Relaxed structures from a DFT study of Mn substituting for Ir at the Σ5 (310)[001] symmetric tilt grain boundary in CsCl-type IrAl

They can include metastable forms and reference structures, such as a clean host or a free molecule. Learned potentials proposed many of the starting structures, and made any amorphous part.

A periodic cell (Al64Ir63Mn), relaxed in r2SCAN:
128
Lattice="11.9744 0 0 0 11.9744 0 0 0 11.9744" pbc="T T T"
Ir 3.007 0 0
Ir 5.986 0 0
Ir 8.964 0.001 0.001
Mn 11.973 0 0.001
Ir 2.994 2.995 0
Ir 5.986 2.995 0
Ir 8.977 2.996 0
Ir 11.973 3.009 0
Ir 2.993 5.987 0
Ir 5.986 5.987 0
Ir 8.978 5.988 0
Ir 11.973 5.987 0
Ir 2.994 8.979 0
Ir 5.986 8.98 0
Ir 8.978 8.979 0
Ir 11.973 8.966 0
Al 1.448 1.451 1.45
Al 4.483 1.494 1.494
Al 7.488 1.494 1.494
Al 10.523 1.451 1.45
Al 1.492 4.485 1.494
Al 4.485 4.487 1.496
Al 7.486 4.487 1.496
Al 10.479 4.485 1.494
Al 1.492 7.489 1.494
Al 4.485 7.488 1.496
Al 7.486 7.488 1.496
Al 10.479 7.489 1.494
Al 1.448 10.524 1.45
Al 4.484 10.481 1.494
Al 7.488 10.481 1.494
Al 10.523 10.524 1.45
Ir 2.994 0 2.995
Ir 5.986 0 2.995
Ir 8.978 0 2.995
Ir 11.973 0 3.009
Ir 2.984 2.986 2.986
Ir 5.986 2.992 2.992
Ir 8.987 2.986 2.986
Ir 11.973 2.995 2.995
Ir 2.99 5.987 2.992
Ir 5.986 5.987 2.993
Ir 8.981 5.987 2.992
Ir 11.973 5.987 2.995
Ir 2.984 8.989 2.986
Ir 5.986 8.983 2.992
Ir 8.987 8.989 2.986
Ir 11.973 8.979 2.995
Al 1.492 1.494 4.485
Al 4.485 1.496 4.487
Al 7.486 1.496 4.487
Al 10.479 1.494 4.485
Al 1.494 4.487 4.487
Al 4.485 4.487 4.487
Al 7.486 4.487 4.487
Al 10.477 4.487 4.487
Al 1.494 7.488 4.487
Al 4.485 7.488 4.487
Al 7.486 7.488 4.487
Al 10.477 7.488 4.487
Al 1.492 10.481 4.485
Al 4.485 10.479 4.487
Al 7.486 10.479 4.487
Al 10.479 10.481 4.485
Ir 2.993 0 5.987
Ir 5.986 0 5.987
Ir 8.978 0 5.987
Ir 11.973 0 5.987
Ir 2.99 2.992 5.987
Ir 5.986 2.993 5.987
Ir 8.981 2.992 5.987
Ir 11.973 2.995 5.987
Ir 2.991 5.987 5.987
Ir 5.986 5.987 5.987
Ir 8.98 5.987 5.987
Ir 11.973 5.987 5.987
Ir 2.99 8.983 5.987
Ir 5.986 8.982 5.987
Ir 8.981 8.983 5.987
Ir 11.973 8.98 5.987
Al 1.492 1.494 7.49
Al 4.485 1.496 7.488
Al 7.486 1.496 7.488
Al 10.479 1.494 7.49
Al 1.494 4.487 7.488
Al 4.485 4.487 7.488
Al 7.486 4.487 7.488
Al 10.477 4.487 7.488
Al 1.494 7.488 7.488
Al 4.485 7.488 7.488
Al 7.486 7.488 7.488
Al 10.477 7.488 7.488
Al 1.492 10.481 7.49
Al 4.485 10.479 7.488
Al 7.486 10.479 7.488
Al 10.479 10.481 7.49
Ir 2.993 0 8.98
Ir 5.986 0 8.98
Ir 8.978 0 8.98
Ir 11.973 0 8.966
Ir 2.984 2.986 8.989
Ir 5.986 2.992 8.983
Ir 8.987 2.986 8.989
Ir 11.973 2.995 8.98
Ir 2.99 5.987 8.983
Ir 5.986 5.987 8.982
Ir 8.981 5.987 8.983
Ir 11.973 5.987 8.98
Ir 2.984 8.989 8.989
Ir 5.986 8.983 8.983
Ir 8.987 8.989 8.989
Ir 11.973 8.979 8.979
Al 1.448 1.451 10.525
Al 4.483 1.494 10.481
Al 7.488 1.494 10.481
Al 10.523 1.451 10.525
Al 1.492 4.485 10.481
Al 4.485 4.487 10.479
Al 7.486 4.487 10.479
Al 10.479 4.485 10.481
Al 1.492 7.489 10.481
Al 4.485 7.488 10.479
Al 7.486 7.488 10.479
Al 10.479 7.489 10.481
Al 1.448 10.524 10.525
Al 4.484 10.481 10.481
Al 7.488 10.481 10.481
Al 10.523 10.524 10.525

A periodic cell (Al78Ir77Mn, net moment 4 μB), relaxed in r2SCAN with the first 24 atoms held:
156
Lattice="8.9808 0 0 0 9.4666 0 0 0 25.6128" pbc="T T T"
Al 1.497 4.186 0
Al 4.49 4.186 0
Al 7.484 4.186 0
Ir 0 9.082 0
Ir 2.994 9.082 0
Ir 5.987 9.082 0
Al 1.497 1.358 1.299
Al 4.49 1.358 1.299
Al 7.484 1.358 1.299
Ir 0 6.044 1.29
Ir 2.994 6.044 1.29
Ir 5.987 6.044 1.29
Al 1.497 7.976 1.957
Al 4.49 7.976 1.957
Al 7.484 7.976 1.957
Al 1.497 7.976 23.656
Al 4.49 7.976 23.656
Al 7.484 7.976 23.656
Al 1.497 1.358 24.313
Al 4.49 1.358 24.313
Al 7.484 1.358 24.313
Ir 0 6.044 24.323
Ir 2.994 6.044 24.323
Ir 5.987 6.044 24.323
Ir 0.002 3.259 2.097
Ir 2.995 3.259 2.092
Ir 5.989 3.259 2.092
Ir 0 0.388 3.082
Ir 2.993 0.39 3.084
Ir 5.988 0.39 3.083
Al 1.497 5.173 3.083
Al 4.491 5.173 3.082
Al 7.485 5.173 3.083
Al 1.497 2.352 3.996
Al 4.491 2.352 3.995
Al 7.485 2.352 3.996
Ir 2.993 7.082 4.047
Ir 5.988 7.082 4.047
Ir 0 7.082 4.05
Ir 0 4.232 5.001
Ir 2.993 4.232 4.992
Ir 5.988 4.232 4.992
Al 1.497 8.946 4.983
Al 4.491 8.946 4.983
Al 7.485 8.946 4.983
Ir 0 1.399 5.913
Ir 2.992 1.397 5.904
Ir 5.99 1.397 5.904
Al 1.499 6.146 5.913
Al 4.491 6.148 5.906
Al 7.483 6.146 5.913
Al 1.494 3.288 6.892
Al 4.491 3.29 6.882
Al 7.488 3.288 6.892
Ir 0.001 8.041 6.903
Ir 2.994 8.037 6.897
Ir 5.988 8.037 6.897
Al 1.494 0.494 7.819
Al 4.491 0.487 7.812
Al 7.489 0.494 7.819
Ir 0.001 5.208 7.812
Ir 3.001 5.203 7.806
Ir 5.981 5.204 7.807
Ir 0.001 2.379 8.834
Ir 2.996 2.354 8.753
Ir 5.986 2.354 8.753
Al 1.496 7.083 8.812
Al 4.49 7.07 8.807
Al 7.485 7.083 8.811
Al 1.518 4.294 9.685
Al 7.465 4.293 9.685
Ir 0.001 9.043 9.715
Ir 3.002 9.031 9.708
Ir 5.98 9.031 9.708
Al 4.491 4.254 9.751
Ir 8.979 6.122 10.729
Ir 2.994 6.18 10.729
Ir 5.984 6.179 10.729
Al 1.551 1.399 10.8
Al 7.432 1.399 10.8
Al 4.491 1.488 10.853
Ir 2.916 3.388 11.506
Ir 6.065 3.388 11.505
Al 1.494 8.082 11.508
Al 4.491 8.099 11.514
Al 7.488 8.081 11.509
Mn 0.002 3.366 11.623
Ir 0.003 0.39 12.762
Ir 2.998 0.395 12.798
Ir 5.989 0.394 12.797
Al 4.493 5.273 12.817
Al 1.511 5.348 12.856
Al 7.474 5.348 12.857
Ir 0.001 3.485 14.078
Ir 2.982 3.454 14.089
Ir 6.002 3.454 14.088
Al 1.507 8.145 14.114
Al 4.492 8.143 14.117
Al 7.478 8.145 14.114
Al 1.483 1.515 14.737
Al 7.501 1.515 14.737
Al 4.492 1.522 14.752
Ir 2.999 6.241 14.913
Ir 5.985 6.241 14.912
Ir 0.002 6.258 14.922
Al 1.5 4.325 15.9
Al 4.492 4.313 15.889
Al 7.483 4.325 15.9
Ir 0.002 9.106 15.891
Ir 2.995 9.107 15.897
Ir 5.989 9.107 15.897
Ir 0.002 2.4 16.848
Al 1.5 7.138 16.815
Al 4.492 7.139 16.816
Al 7.484 7.138 16.815
Ir 2.993 2.405 16.851
Ir 5.99 2.404 16.851
Al 1.497 0.534 17.794
Al 4.492 0.537 17.795
Al 7.486 0.534 17.794
Ir 0.002 5.245 17.803
Ir 2.997 5.248 17.804
Ir 5.987 5.248 17.804
Al 1.497 3.328 18.721
Al 4.491 3.327 18.72
Al 7.485 3.328 18.721
Ir 0.001 8.078 18.718
Ir 2.994 8.079 18.717
Ir 5.989 8.079 18.717
Ir 0.001 1.427 19.712
Ir 2.994 1.428 19.71
Ir 5.989 1.428 19.71
Al 1.498 6.174 19.699
Al 4.491 6.175 19.7
Al 7.485 6.174 19.699
Ir 0 4.257 20.619
Ir 2.994 4.256 20.619
Ir 5.987 4.256 20.619
Al 1.497 8.972 20.631
Al 4.491 8.973 20.63
Al 7.485 8.972 20.631
Al 1.497 2.372 21.618
Al 4.491 2.372 21.617
Al 7.485 2.372 21.618
Ir 0 7.1 21.567
Ir 2.994 7.101 21.566
Ir 5.988 7.101 21.566
Ir 0 0.4 22.532
Ir 2.994 0.4 22.53
Ir 5.987 0.4 22.531
Al 1.497 5.184 22.527
Al 4.491 5.185 22.527
Al 7.484 5.184 22.527
Ir 0 3.264 23.522
Ir 2.994 3.264 23.522
Ir 5.987 3.264 23.522

A periodic cell (Al78Ir77Mn, net moment 3.3 μB), relaxed in r2SCAN with the first 24 atoms held:
156
Lattice="8.9808 0 0 0 9.4666 0 0 0 25.6128" pbc="T T T"
Al 1.497 4.186 0
Al 4.49 4.186 0
Al 7.484 4.186 0
Ir 0 9.082 0
Ir 2.994 9.082 0
Ir 5.987 9.082 0
Al 1.497 1.358 1.299
Al 4.49 1.358 1.299
Al 7.484 1.358 1.299
Ir 0 6.044 1.29
Ir 2.994 6.044 1.29
Ir 5.987 6.044 1.29
Al 1.497 7.976 1.957
Al 4.49 7.976 1.957
Al 7.484 7.976 1.957
Al 1.497 7.976 23.656
Al 4.49 7.976 23.656
Al 7.484 7.976 23.656
Al 1.497 1.358 24.313
Al 4.49 1.358 24.313
Al 7.484 1.358 24.313
Ir 0 6.044 24.323
Ir 2.994 6.044 24.323
Ir 5.987 6.044 24.323
Ir 0.001 3.261 2.086
Ir 2.994 3.261 2.087
Ir 5.989 3.261 2.087
Ir 0 0.393 3.075
Ir 2.994 0.392 3.076
Ir 5.987 0.392 3.075
Al 1.497 5.178 3.079
Al 4.491 5.178 3.079
Al 7.485 5.178 3.079
Al 1.497 2.359 3.988
Al 4.491 2.359 3.988
Al 7.485 2.359 3.988
Ir 0 7.087 4.037
Ir 2.995 7.088 4.043
Ir 5.987 7.088 4.043
Ir 0 4.243 4.983
Ir 2.994 4.243 4.982
Ir 5.988 4.243 4.982
Al 1.496 8.951 4.975
Al 4.491 8.952 4.978
Al 7.486 8.951 4.975
Ir 0 1.408 5.886
Ir 2.995 1.407 5.888
Ir 5.987 1.407 5.888
Al 1.496 6.156 5.909
Al 4.491 6.155 5.912
Al 7.485 6.156 5.909
Al 1.5 3.31 6.871
Al 4.491 3.313 6.868
Al 7.482 3.31 6.872
Ir 0.001 8.046 6.876
Ir 2.995 8.049 6.889
Ir 5.987 8.049 6.889
Al 1.495 0.499 7.799
Al 4.491 0.503 7.803
Al 7.488 0.499 7.798
Ir 0.001 5.221 7.806
Ir 2.992 5.218 7.805
Ir 5.99 5.218 7.805
Ir 0.001 2.384 8.715
Ir 3.001 2.378 8.732
Ir 5.982 2.378 8.732
Al 1.489 7.101 8.807
Al 4.491 7.09 8.804
Al 7.493 7.102 8.806
Al 1.488 4.298 9.729
Al 4.491 4.287 9.725
Al 7.494 4.298 9.728
Ir 0.001 9.071 9.694
Ir 3.002 9.057 9.695
Ir 5.979 9.057 9.694
Al 1.538 1.493 10.718
Al 7.447 1.493 10.718
Ir 2.996 6.201 10.714
Ir 5.984 6.201 10.714
Ir 8.98 6.221 10.745
Al 4.492 1.478 10.849
Ir 0.001 3.344 11.49
Ir 2.993 3.408 11.514
Ir 5.99 3.408 11.514
Al 1.496 8.133 11.505
Al 4.492 8.128 11.509
Al 7.486 8.134 11.504
Ir 2.933 0.412 12.805
Ir 6.056 0.41 12.807
Mn 0.003 0.803 12.807
Al 1.463 5.234 12.807
Al 7.522 5.234 12.807
Al 4.493 5.273 12.807
Ir 0.001 3.35 14.125
Ir 2.994 3.413 14.101
Ir 5.99 3.413 14.101
Al 1.496 8.136 14.109
Al 4.491 8.131 14.106
Al 7.486 8.137 14.11
Al 4.492 1.481 14.762
Al 1.538 1.498 14.894
Al 7.446 1.497 14.894
Ir 0 6.225 14.869
Ir 2.996 6.206 14.901
Ir 5.984 6.206 14.901
Al 1.489 4.302 15.886
Al 4.491 4.291 15.891
Al 7.495 4.302 15.887
Ir 0.002 9.076 15.919
Ir 3.003 9.062 15.919
Ir 5.98 9.062 15.92
Al 1.489 7.104 16.807
Al 4.491 7.093 16.81
Al 7.494 7.105 16.807
Ir 0.002 2.387 16.898
Ir 3.001 2.381 16.881
Ir 5.982 2.382 16.882
Al 1.495 0.502 17.815
Al 4.491 0.506 17.811
Al 7.488 0.502 17.815
Ir 0.001 5.224 17.808
Ir 2.993 5.221 17.809
Ir 5.991 5.222 17.809
Al 1.501 3.313 18.742
Al 4.491 3.316 18.745
Al 7.482 3.313 18.742
Ir 0.001 8.048 18.737
Ir 2.995 8.052 18.724
Ir 5.987 8.052 18.724
Ir 0.001 1.41 19.727
Ir 2.995 1.408 19.725
Ir 5.987 1.408 19.725
Al 1.497 6.157 19.705
Al 4.491 6.156 19.702
Al 7.486 6.157 19.705
Ir 0 4.244 20.63
Ir 2.994 4.244 20.631
Ir 5.987 4.244 20.631
Al 1.496 8.953 20.637
Al 4.491 8.953 20.634
Al 7.486 8.953 20.637
Al 1.497 2.361 21.625
Al 4.491 2.361 21.625
Al 7.485 2.36 21.625
Ir 0 7.088 21.576
Ir 2.995 7.088 21.57
Ir 5.987 7.088 21.57
Ir 0 0.393 22.538
Ir 2.994 0.391 22.537
Ir 5.987 0.391 22.537
Al 1.497 5.179 22.534
Al 4.491 5.178 22.534
Al 7.485 5.179 22.534
Ir 0.001 3.261 23.527
Ir 2.994 3.26 23.526
Ir 5.988 3.26 23.526

A periodic cell (Al78Ir77Mn), relaxed in r2SCAN with the first 24 atoms held:
156
Lattice="8.9808 0 0 0 9.4666 0 0 0 25.6128" pbc="T T T"
Al 1.497 4.186 0
Al 4.49 4.186 0
Al 7.484 4.186 0
Ir 0 9.082 0
Ir 2.994 9.082 0
Ir 5.987 9.082 0
Al 1.497 1.358 1.299
Al 4.49 1.358 1.299
Al 7.484 1.358 1.299
Ir 0 6.044 1.29
Ir 2.994 6.044 1.29
Ir 5.987 6.044 1.29
Al 1.497 7.976 1.957
Al 4.49 7.976 1.957
Al 7.484 7.976 1.957
Al 1.497 7.976 23.656
Al 4.49 7.976 23.656
Al 7.484 7.976 23.656
Al 1.497 1.358 24.313
Al 4.49 1.358 24.313
Al 7.484 1.358 24.313
Ir 0 6.044 24.323
Ir 2.994 6.044 24.323
Ir 5.987 6.044 24.323
Ir 0.001 3.265 2.094
Ir 2.995 3.264 2.096
Ir 5.987 3.264 2.096
Ir 0 0.4 3.081
Ir 2.994 0.397 3.083
Ir 5.987 0.397 3.083
Al 1.497 5.184 3.091
Al 4.491 5.183 3.092
Al 7.484 5.184 3.091
Al 1.497 2.362 4.005
Al 4.491 2.36 4.012
Al 7.484 2.362 4.005
Ir 0 7.097 4.041
Ir 2.996 7.096 4.05
Ir 5.985 7.096 4.05
Ir 0 4.25 4.994
Ir 2.993 4.25 5
Ir 5.988 4.25 5
Al 1.495 8.962 4.994
Al 4.491 8.965 4.997
Al 7.487 8.962 4.993
Ir 0 1.419 5.904
Ir 2.988 1.411 5.914
Ir 5.994 1.411 5.914
Al 1.495 6.172 5.922
Al 4.491 6.168 5.928
Al 7.487 6.172 5.922
Al 1.495 3.315 6.897
Al 4.491 3.319 6.898
Al 7.488 3.315 6.897
Ir 0.001 8.062 6.891
Ir 2.996 8.062 6.904
Ir 5.987 8.062 6.904
Al 4.492 0.508 7.83
Ir 0.001 5.238 7.809
Ir 2.989 5.239 7.822
Ir 5.994 5.239 7.822
Al 1.454 0.485 7.881
Al 7.529 0.485 7.881
Ir 0.001 2.39 8.753
Ir 2.995 2.378 8.751
Ir 5.988 2.378 8.751
Al 4.492 7.112 8.818
Al 1.455 7.16 8.833
Al 7.527 7.161 8.833
Al 1.492 4.287 9.719
Al 4.492 4.285 9.726
Al 7.491 4.287 9.719
Mn 0.001 9.069 9.728
Ir 3 9.065 9.725
Ir 5.983 9.066 9.725
Ir 0.001 6.175 10.727
Ir 2.992 6.194 10.723
Ir 5.992 6.194 10.724
Al 1.466 1.443 10.791
Al 7.517 1.443 10.792
Al 4.492 1.474 10.831
Al 1.441 8.142 11.448
Al 7.543 8.142 11.448
Ir 0.001 3.397 11.519
Ir 2.985 3.394 11.509
Ir 5.999 3.394 11.509
Al 4.492 8.112 11.498
Ir 0.002 0.396 12.801
Ir 2.998 0.401 12.81
Ir 5.987 0.401 12.81
Al 1.496 5.266 12.789
Al 4.492 5.262 12.782
Al 7.489 5.266 12.789
Ir 0.001 3.414 14.089
Ir 2.995 3.419 14.085
Ir 5.988 3.418 14.085
Al 1.502 8.108 14.071
Al 4.491 8.111 14.091
Al 7.481 8.108 14.071
Al 1.5 1.486 14.755
Al 4.492 1.485 14.753
Al 7.483 1.486 14.755
Ir 0 6.204 14.88
Ir 2.994 6.201 14.885
Ir 5.987 6.201 14.885
Al 1.497 4.288 15.881
Al 4.491 4.287 15.882
Al 7.485 4.288 15.881
Ir 0.001 9.071 15.868
Ir 2.994 9.068 15.876
Ir 5.989 9.068 15.876
Ir 2.994 2.375 16.848
Ir 5.988 2.375 16.848
Al 1.496 7.104 16.785
Al 4.491 7.102 16.789
Al 7.486 7.104 16.785
Ir 0.001 2.377 16.851
Al 1.496 0.507 17.779
Al 4.491 0.507 17.78
Al 7.487 0.507 17.779
Ir 0.001 5.223 17.791
Ir 2.994 5.222 17.793
Ir 5.989 5.222 17.793
Al 1.498 3.307 18.716
Al 4.491 3.307 18.716
Al 7.484 3.307 18.716
Ir 0 8.057 18.695
Ir 2.994 8.056 18.698
Ir 5.988 8.056 18.698
Ir 0 1.408 19.703
Ir 2.994 1.408 19.703
Ir 5.988 1.408 19.703
Al 1.497 6.158 19.688
Al 4.491 6.158 19.688
Al 7.485 6.158 19.688
Ir 0 4.243 20.613
Ir 2.993 4.242 20.614
Ir 5.987 4.242 20.614
Al 1.497 8.956 20.62
Al 4.49 8.956 20.62
Al 7.485 8.956 20.62
Al 1.497 2.36 21.612
Al 4.491 2.36 21.612
Al 7.484 2.36 21.612
Ir 0 7.091 21.555
Ir 2.994 7.09 21.557
Ir 5.987 7.09 21.557
Ir 0 0.393 22.527
Ir 2.994 0.392 22.527
Ir 5.987 0.392 22.527
Al 1.497 5.18 22.523
Al 4.491 5.179 22.523
Al 7.485 5.18 22.523
Ir 0.001 3.262 23.517
Ir 2.994 3.262 23.518
Ir 5.988 3.261 23.518

A periodic cell (Al78Ir77Mn, net moment 4.1 μB), relaxed in r2SCAN with the first 24 atoms held:
156
Lattice="8.9808 0 0 0 9.4666 0 0 0 25.6128" pbc="T T T"
Al 1.497 4.186 0
Al 4.49 4.186 0
Al 7.484 4.186 0
Ir 0 9.082 0
Ir 2.994 9.082 0
Ir 5.987 9.082 0
Al 1.497 1.358 1.299
Al 4.49 1.358 1.299
Al 7.484 1.358 1.299
Ir 0 6.044 1.29
Ir 2.994 6.044 1.29
Ir 5.987 6.044 1.29
Al 1.497 7.976 1.957
Al 4.49 7.976 1.957
Al 7.484 7.976 1.957
Al 1.497 7.976 23.656
Al 4.49 7.976 23.656
Al 7.484 7.976 23.656
Al 1.497 1.358 24.313
Al 4.49 1.358 24.313
Al 7.484 1.358 24.313
Ir 0 6.044 24.323
Ir 2.994 6.044 24.323
Ir 5.987 6.044 24.323
Ir 0.001 3.264 2.091
Ir 2.995 3.264 2.094
Ir 5.989 3.265 2.094
Ir 0 0.4 3.084
Ir 2.993 0.4 3.08
Ir 5.988 0.4 3.08
Al 1.497 5.184 3.084
Al 4.491 5.184 3.085
Al 7.484 5.184 3.084
Al 1.497 2.368 3.995
Al 4.491 2.369 3.996
Al 7.485 2.368 3.995
Ir 0 7.098 4.048
Ir 2.992 7.097 4.043
Ir 5.989 7.097 4.042
Ir 0.001 4.254 4.997
Ir 2.993 4.256 4.997
Ir 5.989 4.256 4.997
Al 1.498 8.969 4.98
Al 4.491 8.968 4.974
Al 7.484 8.969 4.98
Ir 0 1.426 5.908
Ir 2.992 1.423 5.898
Ir 5.99 1.423 5.898
Al 1.494 6.169 5.914
Al 4.491 6.173 5.906
Al 7.487 6.169 5.914
Al 1.496 3.326 6.89
Al 4.491 3.32 6.888
Al 7.486 3.325 6.89
Ir 0.001 8.076 6.893
Ir 2.996 8.068 6.884
Ir 5.986 8.068 6.884
Al 1.492 0.525 7.821
Al 4.491 0.522 7.796
Al 7.491 0.525 7.821
Ir 3.004 5.244 7.811
Ir 5.978 5.244 7.811
Ir 0 5.263 7.839
Ir 0.001 2.397 8.767
Ir 2.999 2.386 8.752
Ir 5.983 2.386 8.752
Al 1.506 7.143 8.788
Al 4.491 7.119 8.821
Al 7.476 7.143 8.789
Al 1.536 4.279 9.678
Al 4.491 4.321 9.731
Al 7.445 4.28 9.679
Ir 0.001 9.063 9.739
Ir 3.007 9.096 9.693
Ir 5.975 9.096 9.693
Ir 2.921 6.237 10.718
Ir 6.057 6.236 10.719
Mn 0.002 6.147 10.789
Al 1.483 1.514 10.877
Al 4.491 1.494 10.87
Al 7.499 1.514 10.876
Ir 2.996 3.431 11.509
Ir 5.986 3.431 11.508
Ir 0 3.547 11.486
Al 4.492 8.129 11.504
Al 1.578 8.209 11.512
Al 7.405 8.208 11.511
Ir 0.003 0.341 12.847
Al 4.493 5.262 12.819
Ir 3.006 0.423 12.867
Ir 5.981 0.424 12.866
Al 1.591 5.216 12.903
Al 7.393 5.216 12.904
Ir 0.001 3.38 14.094
Ir 3.008 3.386 14.122
Ir 5.975 3.385 14.122
Al 1.516 8.07 14.099
Al 4.493 8.092 14.106
Al 7.468 8.07 14.099
Al 1.495 1.464 14.783
Al 4.492 1.46 14.816
Al 7.489 1.464 14.783
Ir 0.001 6.174 14.875
Ir 3.008 6.184 14.931
Ir 5.975 6.184 14.931
Al 1.498 4.262 15.892
Al 4.492 4.264 15.917
Al 7.485 4.261 15.892
Ir 0.002 9.039 15.886
Ir 2.994 9.044 15.907
Ir 5.99 9.044 15.907
Al 1.494 7.084 16.808
Al 4.492 7.091 16.83
Al 7.489 7.084 16.808
Ir 0.001 2.354 16.861
Ir 2.993 2.353 16.873
Ir 5.99 2.353 16.874
Al 1.495 0.487 17.797
Al 4.492 0.489 17.804
Al 7.488 0.487 17.797
Ir 0.001 5.206 17.791
Ir 2.992 5.204 17.812
Ir 5.991 5.204 17.813
Al 1.497 3.293 18.731
Al 4.491 3.292 18.736
Al 7.485 3.293 18.731
Ir 0.001 8.04 18.714
Ir 2.992 8.041 18.72
Ir 5.99 8.041 18.72
Ir 0.001 1.397 19.713
Ir 2.993 1.395 19.717
Ir 5.989 1.395 19.717
Al 1.497 6.145 19.7
Al 4.491 6.144 19.703
Al 7.486 6.145 19.701
Ir 0 4.234 20.618
Ir 2.993 4.232 20.626
Ir 5.988 4.232 20.626
Al 1.497 8.946 20.633
Al 4.491 8.946 20.633
Al 7.485 8.946 20.633
Al 1.497 2.353 21.619
Al 4.491 2.352 21.62
Al 7.484 2.353 21.62
Ir 0 7.082 21.565
Ir 2.993 7.082 21.566
Ir 5.988 7.082 21.566
Ir 0 0.388 22.532
Ir 2.993 0.387 22.533
Ir 5.987 0.387 22.534
Al 1.497 5.174 22.532
Al 4.491 5.174 22.532
Al 7.484 5.174 22.532
Ir 0 3.258 23.52
Ir 2.994 3.258 23.522
Ir 5.988 3.258 23.522

A slab (Al78Ir77Mn, net moment 4.2 μB), relaxed in r2SCAN with the first 24 atoms held:
156
Lattice="8.9808 0 0 0 9.4666 0 0 0 38.58" pbc="T T F"
Al 1.499 7.913 16.852
Al 4.492 7.913 16.852
Al 7.486 7.913 16.852
Al 1.499 1.309 17.515
Al 4.492 1.309 17.515
Al 7.486 1.309 17.515
Ir 0.002 5.98 17.542
Ir 2.995 5.98 17.542
Ir 5.989 5.98 17.542
Al 1.499 4.112 18.808
Al 4.492 4.112 18.808
Al 7.486 4.112 18.808
Ir 0.002 9.014 18.815
Ir 2.995 9.014 18.815
Ir 5.989 9.014 18.815
Al 1.499 1.297 20.113
Al 4.492 1.297 20.113
Al 7.486 1.297 20.113
Ir 0.002 5.979 20.097
Ir 2.995 5.979 20.097
Ir 5.989 5.979 20.097
Al 1.499 7.908 20.777
Al 4.492 7.908 20.777
Al 7.486 7.908 20.777
Al 1.609 4.954 6.389
Al 7.38 4.955 6.39
Al 4.496 5.079 6.502
Ir 0.004 3.312 7.32
Ir 3.029 3.22 7.364
Ir 5.964 3.22 7.365
Mn 0.006 6.719 7.773
Al 4.495 1.25 8.032
Al 1.496 1.314 8.056
Al 7.494 1.313 8.056
Ir 2.902 6.157 8.15
Ir 6.087 6.159 8.15
Al 1.492 4.279 9.096
Al 4.495 4.286 9.113
Al 7.497 4.281 9.097
Ir 0.004 8.998 9.127
Ir 2.979 8.984 9.107
Ir 6.008 8.985 9.108
Al 4.494 7.111 9.933
Al 1.485 7.105 10.011
Al 7.504 7.105 10.011
Ir 2.996 2.341 10.098
Ir 5.993 2.341 10.099
Ir 0.004 2.358 10.084
Al 1.511 0.429 10.942
Al 4.493 0.412 10.918
Al 7.476 0.428 10.942
Ir 0.003 5.202 10.996
Ir 2.997 5.2 11.007
Ir 5.99 5.2 11.007
Al 1.499 3.272 11.928
Al 4.493 3.268 11.925
Al 7.488 3.272 11.929
Ir 0.003 8.002 11.965
Ir 3.001 7.994 11.961
Ir 5.986 7.994 11.961
Ir 0.003 1.357 12.9
Ir 2.999 1.353 12.907
Ir 5.987 1.352 12.908
Al 1.499 6.112 12.905
Al 4.493 6.113 12.898
Al 7.487 6.112 12.905
Ir 0.003 4.193 13.838
Ir 2.996 4.198 13.823
Ir 5.99 4.198 13.823
Al 1.503 8.911 13.83
Al 4.493 8.911 13.831
Al 7.483 8.911 13.83
Al 1.501 2.301 14.8
Al 4.493 2.304 14.801
Al 7.485 2.301 14.8
Ir 0.002 7.041 14.792
Ir 2.997 7.039 14.793
Ir 5.989 7.039 14.793
Ir 0.002 0.342 15.74
Ir 2.996 0.341 15.743
Ir 5.989 0.341 15.743
Al 1.5 5.128 15.733
Al 4.493 5.127 15.732
Al 7.485 5.128 15.733
Ir 0.003 3.208 16.721
Ir 2.995 3.209 16.713
Ir 5.991 3.209 16.713
Ir 0.002 3.204 20.902
Ir 2.996 3.203 20.903
Ir 5.989 3.203 20.903
Ir 0.002 0.332 21.89
Ir 2.995 0.332 21.89
Ir 5.989 0.332 21.889
Al 1.499 5.121 21.896
Al 4.492 5.121 21.896
Al 7.485 5.121 21.896
Al 1.499 2.297 22.81
Al 4.492 2.297 22.81
Al 7.486 2.297 22.81
Ir 0.002 7.03 22.852
Ir 2.996 7.031 22.853
Ir 5.989 7.031 22.853
Ir 0.002 4.184 23.788
Ir 2.996 4.184 23.789
Ir 5.989 4.184 23.789
Al 1.499 8.892 23.808
Al 4.492 8.891 23.808
Al 7.486 8.892 23.807
Ir 0.002 1.347 24.708
Ir 2.996 1.347 24.708
Ir 5.989 1.347 24.708
Al 1.499 6.099 24.734
Al 4.493 6.099 24.734
Al 7.486 6.099 24.734
Al 1.499 3.262 25.683
Al 4.493 3.262 25.683
Al 7.486 3.262 25.683
Ir 0.002 7.983 25.702
Ir 2.996 7.983 25.702
Ir 5.989 7.983 25.702
Ir 0.002 5.152 26.604
Ir 2.996 5.152 26.605
Ir 5.989 5.152 26.605
Al 1.499 0.424 26.65
Al 4.493 0.423 26.65
Al 7.487 0.424 26.65
Ir 0.003 2.342 27.537
Ir 2.996 2.342 27.537
Ir 5.99 2.342 27.537
Al 1.499 7.041 27.66
Al 4.493 7.041 27.66
Al 7.487 7.041 27.66
Ir 0.003 8.968 28.494
Ir 2.996 8.968 28.494
Ir 5.99 8.968 28.494
Al 1.499 4.288 28.591
Al 4.493 4.288 28.591
Al 7.486 4.288 28.591
Al 1.5 1.418 29.47
Al 4.493 1.418 29.47
Al 7.487 1.418 29.47
Ir 0.002 6.165 29.474
Ir 2.995 6.165 29.474
Ir 5.989 6.165 29.474
Ir 0.003 3.308 30.367
Ir 2.997 3.308 30.367
Ir 5.99 3.308 30.367
Al 1.5 7.925 30.558
Al 4.493 7.925 30.558
Al 7.487 7.925 30.558
Ir 0.004 0.41 31.243
Ir 2.997 0.41 31.243
Ir 5.991 0.41 31.243
Al 1.5 2.239 32.082
Al 4.494 2.239 32.082
Al 7.487 2.239 32.082
